Relaxed structures from a DFT study of AlBr adsorbed on Al-terminated Al3Ti(110)

They can include metastable forms and reference structures, such as a clean host or a free molecule. Learned potentials proposed many of the starting structures, and made any amorphous part.

A slab (Al67BrTi18), relaxed in rev-vdW-DF2 with the first 48 atoms held:
86
Lattice="10.842 0 0 -2.7105 12.9145 0 0 0 25" pbc="T T F"
Al 1.355 2.152 6
Al 4.066 2.152 6
Al 6.776 2.152 6
Al 9.487 2.152 6
Al -1.355 6.457 6
Al 1.355 6.457 6
Al 4.066 6.457 6
Al 6.776 6.457 6
Al -1.355 10.762 6
Al 1.355 10.762 6
Al 4.066 10.762 6
Al 6.776 10.762 6
Al 0 0 7.355
Ti 2.711 0 7.355
Al 5.421 0 7.355
Ti 8.132 0 7.355
Ti 0 4.305 7.355
Al 2.71 4.305 7.355
Ti 5.421 4.305 7.355
Al 8.132 4.305 7.355
Al 0 8.61 7.355
Ti 2.711 8.61 7.355
Al 5.421 8.61 7.355
Ti 8.131 8.61 7.355
Al 1.355 2.152 8.71
Al 4.066 2.152 8.71
Al 6.776 2.152 8.71
Al 9.487 2.152 8.71
Al -1.355 6.457 8.71
Al 1.355 6.457 8.71
Al 4.066 6.457 8.71
Al 6.776 6.457 8.71
Al -1.355 10.762 8.71
Al 1.355 10.762 8.71
Al 4.066 10.762 8.71
Al 6.776 10.762 8.71
Ti 0 0 10.066
Al 2.711 0 10.066
Ti 5.421 0 10.066
Al 8.132 0 10.066
Al 0 4.305 10.066
Ti 2.71 4.305 10.066
Al 5.421 4.305 10.066
Ti 8.132 4.305 10.066
Ti 0 8.61 10.066
Al 2.711 8.61 10.066
Ti 5.421 8.61 10.066
Al 8.131 8.61 10.066
Al 1.354 2.151 11.406
Al 4.066 2.152 11.407
Al 6.777 2.154 11.406
Al 9.487 2.152 11.408
Al -1.354 6.455 11.409
Al 1.356 6.453 11.405
Al 4.065 6.454 11.401
Al 6.776 6.456 11.408
Al -1.355 10.764 11.408
Al 1.356 10.765 11.402
Al 4.065 10.767 11.404
Al 6.775 10.764 11.409
Ti 2.709 0.004 12.785
Ti 8.134 0.006 12.783
Ti -0.002 4.299 12.783
Ti 5.423 4.301 12.784
Ti 2.711 8.61 12.789
Ti 8.132 8.61 12.79
Al -0.021 8.608 12.911
Al 5.442 8.611 12.912
Al 0.001 0.004 12.967
Al 5.421 0.009 12.965
Al 2.71 4.295 12.964
Al 8.131 4.301 12.967
Al 1.31 6.399 14.042
Al 4.11 6.401 14.039
Al 1.313 10.816 14.04
Al 4.113 10.822 14.041
Al 1.358 2.153 14.061
Al 4.066 2.152 14.062
Al 6.774 2.152 14.061
Al 9.487 2.152 14.063
Al 6.788 6.465 14.063
Al 9.476 6.462 14.065
Al -1.366 10.755 14.063
Al 6.788 10.757 14.065
Al 2.721 8.61 15.321
Br 2.736 8.61 17.6

A slab (Al67BrTi18), relaxed in rev-vdW-DF2 with the first 48 atoms held:
86
Lattice="10.842 0 0 -2.7105 12.9145 0 0 0 25" pbc="T T F"
Al 1.355 2.152 6
Al 4.066 2.152 6
Al 6.776 2.152 6
Al 9.487 2.152 6
Al -1.355 6.457 6
Al 1.355 6.457 6
Al 4.066 6.457 6
Al 6.776 6.457 6
Al -1.355 10.762 6
Al 1.355 10.762 6
Al 4.066 10.762 6
Al 6.776 10.762 6
Al 0 0 7.355
Ti 2.711 0 7.355
Al 5.421 0 7.355
Ti 8.132 0 7.355
Ti 0 4.305 7.355
Al 2.71 4.305 7.355
Ti 5.421 4.305 7.355
Al 8.132 4.305 7.355
Al 0 8.61 7.355
Ti 2.711 8.61 7.355
Al 5.421 8.61 7.355
Ti 8.131 8.61 7.355
Al 1.355 2.152 8.71
Al 4.066 2.152 8.71
Al 6.776 2.152 8.71
Al 9.487 2.152 8.71
Al -1.355 6.457 8.71
Al 1.355 6.457 8.71
Al 4.066 6.457 8.71
Al 6.776 6.457 8.71
Al -1.355 10.762 8.71
Al 1.355 10.762 8.71
Al 4.066 10.762 8.71
Al 6.776 10.762 8.71
Ti 0 0 10.066
Al 2.711 0 10.066
Ti 5.421 0 10.066
Al 8.132 0 10.066
Al 0 4.305 10.066
Ti 2.71 4.305 10.066
Al 5.421 4.305 10.066
Ti 8.132 4.305 10.066
Ti 0 8.61 10.066
Al 2.711 8.61 10.066
Ti 5.421 8.61 10.066
Al 8.131 8.61 10.066
Al 1.354 2.154 11.409
Al 4.066 2.154 11.408
Al 6.778 2.155 11.402
Al 9.486 2.157 11.404
Al -1.354 6.459 11.405
Al 1.355 6.457 11.408
Al 4.065 6.456 11.405
Al 6.776 6.457 11.407
Al -1.356 10.761 11.408
Al 1.356 10.76 11.409
Al 4.066 10.758 11.405
Al 6.775 10.759 11.401
Ti 2.711 0 12.79
Ti 8.132 0 12.789
Ti 0.003 4.311 12.783
Ti 5.42 4.309 12.784
Ti 2.708 8.603 12.783
Ti 8.133 8.606 12.784
Al 0.021 0.001 12.912
Al 2.69 12.913 12.911
Al 2.711 4.309 12.967
Al 8.132 4.314 12.964
Al -0.001 8.606 12.967
Al 5.421 8.6 12.964
Al 6.732 2.208 14.039
Al 9.533 2.212 14.042
Al 4.02 10.703 14.042
Al 6.821 10.706 14.039
Al 1.367 2.148 14.065
Al 4.054 2.145 14.063
Al 1.355 6.457 14.063
Al 4.068 6.457 14.061
Al 6.776 6.457 14.062
Al 9.485 6.457 14.061
Al -1.343 10.77 14.063
Al 1.344 10.767 14.065
Al 8.133 0 15.32
Br 8.136 0.001 17.599

A slab (Al67BrTi18), relaxed in rev-vdW-DF2 with the first 48 atoms held:
86
Lattice="10.842 0 0 -2.7105 12.9145 0 0 0 25" pbc="T T F"
Al 1.355 2.152 6
Al 4.066 2.152 6
Al 6.776 2.152 6
Al 9.487 2.152 6
Al -1.355 6.457 6
Al 1.355 6.457 6
Al 4.066 6.457 6
Al 6.776 6.457 6
Al -1.355 10.762 6
Al 1.355 10.762 6
Al 4.066 10.762 6
Al 6.776 10.762 6
Al 0 0 7.355
Ti 2.711 0 7.355
Al 5.421 0 7.355
Ti 8.132 0 7.355
Ti 0 4.305 7.355
Al 2.71 4.305 7.355
Ti 5.421 4.305 7.355
Al 8.132 4.305 7.355
Al 0 8.61 7.355
Ti 2.711 8.61 7.355
Al 5.421 8.61 7.355
Ti 8.131 8.61 7.355
Al 1.355 2.152 8.71
Al 4.066 2.152 8.71
Al 6.776 2.152 8.71
Al 9.487 2.152 8.71
Al -1.355 6.457 8.71
Al 1.355 6.457 8.71
Al 4.066 6.457 8.71
Al 6.776 6.457 8.71
Al -1.355 10.762 8.71
Al 1.355 10.762 8.71
Al 4.066 10.762 8.71
Al 6.776 10.762 8.71
Ti 0 0 10.066
Al 2.711 0 10.066
Ti 5.421 0 10.066
Al 8.132 0 10.066
Al 0 4.305 10.066
Ti 2.71 4.305 10.066
Al 5.421 4.305 10.066
Ti 8.132 4.305 10.066
Ti 0 8.61 10.066
Al 2.711 8.61 10.066
Ti 5.421 8.61 10.066
Al 8.131 8.61 10.066
Al 6.767 2.147 11.411
Al 1.351 2.156 11.401
Al 4.059 2.154 11.408
Al 9.48 2.153 11.405
Al 1.366 6.444 11.41
Al 4.075 6.464 11.412
Al 6.775 6.458 11.403
Al 9.484 6.455 11.416
Al -1.358 10.763 11.416
Al 1.364 10.776 11.411
Al 4.075 10.756 11.412
Al 6.775 10.762 11.4
Al 0.067 8.611 12.708
Ti 2.702 0.017 12.77
Ti 8.114 0 12.782
Ti -0.009 4.288 12.771
Ti 5.404 4.303 12.782
Ti 2.723 8.609 12.801
Al 10.815 0.048 12.93
Al 8.103 4.253 12.935
Ti 8.178 8.611 12.896
Al 5.407 0.015 12.972
Al 2.698 4.294 12.967
Al 5.436 8.608 12.982
Al 6.742 6.412 14.049
Al 6.74 10.804 14.046
Al 6.759 2.148 14.075
Al 1.343 2.159 14.061
Al 4.056 2.152 14.067
Al 9.466 2.151 14.069
Al 9.473 6.3 14.064
Al 4.041 6.449 14.068
Al 1.316 6.462 14.075
Al 1.318 10.76 14.076
Al 4.038 10.769 14.066
Al -1.366 10.918 14.063
Al -0.823 8.61 15.175
Br -0.226 8.607 17.394

A slab (Al67BrTi18), relaxed in rev-vdW-DF2 with the first 48 atoms held:
86
Lattice="10.842 0 0 -2.7105 12.9145 0 0 0 25" pbc="T T F"
Al 1.355 2.152 6
Al 4.066 2.152 6
Al 6.776 2.152 6
Al 9.487 2.152 6
Al -1.355 6.457 6
Al 1.355 6.457 6
Al 4.066 6.457 6
Al 6.776 6.457 6
Al -1.355 10.762 6
Al 1.355 10.762 6
Al 4.066 10.762 6
Al 6.776 10.762 6
Al 0 0 7.355
Ti 2.711 0 7.355
Al 5.421 0 7.355
Ti 8.132 0 7.355
Ti 0 4.305 7.355
Al 2.71 4.305 7.355
Ti 5.421 4.305 7.355
Al 8.132 4.305 7.355
Al 0 8.61 7.355
Ti 2.711 8.61 7.355
Al 5.421 8.61 7.355
Ti 8.131 8.61 7.355
Al 1.355 2.152 8.71
Al 4.066 2.152 8.71
Al 6.776 2.152 8.71
Al 9.487 2.152 8.71
Al -1.355 6.457 8.71
Al 1.355 6.457 8.71
Al 4.066 6.457 8.71
Al 6.776 6.457 8.71
Al -1.355 10.762 8.71
Al 1.355 10.762 8.71
Al 4.066 10.762 8.71
Al 6.776 10.762 8.71
Ti 0 0 10.066
Al 2.711 0 10.066
Ti 5.421 0 10.066
Al 8.132 0 10.066
Al 0 4.305 10.066
Ti 2.71 4.305 10.066
Al 5.421 4.305 10.066
Ti 8.132 4.305 10.066
Ti 0 8.61 10.066
Al 2.711 8.61 10.066
Ti 5.421 8.61 10.066
Al 8.131 8.61 10.066
Al 4.067 2.148 11.404
Al 6.775 2.149 11.401
Al 1.356 2.151 11.409
Al 9.486 2.151 11.408
Al -1.357 6.459 11.409
Al 1.355 6.459 11.408
Al 4.067 6.461 11.402
Al 6.775 6.462 11.405
Al -1.355 10.762 11.408
Al 1.354 10.761 11.406
Al 4.066 10.762 11.407
Al 6.777 10.764 11.406
Ti 0 4.305 12.79
Ti 5.421 4.305 12.789
Ti 2.709 8.615 12.784
Ti 8.134 8.616 12.783
Ti -0.002 12.908 12.783
Ti 5.423 12.911 12.785
Al 2.69 4.304 12.912
Al 8.153 4.306 12.912
Al 0.001 8.614 12.967
Al 5.422 8.619 12.965
Al 2.711 12.905 12.965
Al 8.131 12.911 12.967
Al 4.019 2.092 14.041
Al 6.82 2.098 14.038
Al 4.023 6.513 14.04
Al 6.822 6.515 14.043
Al 1.344 2.158 14.065
Al 9.499 2.16 14.063
Al 1.344 6.45 14.063
Al -1.343 6.453 14.065
Al -1.355 10.762 14.063
Al 1.358 10.763 14.061
Al 4.066 10.762 14.062
Al 6.775 10.762 14.061
Al 5.416 4.295 15.322
Br 5.4 4.297 17.601
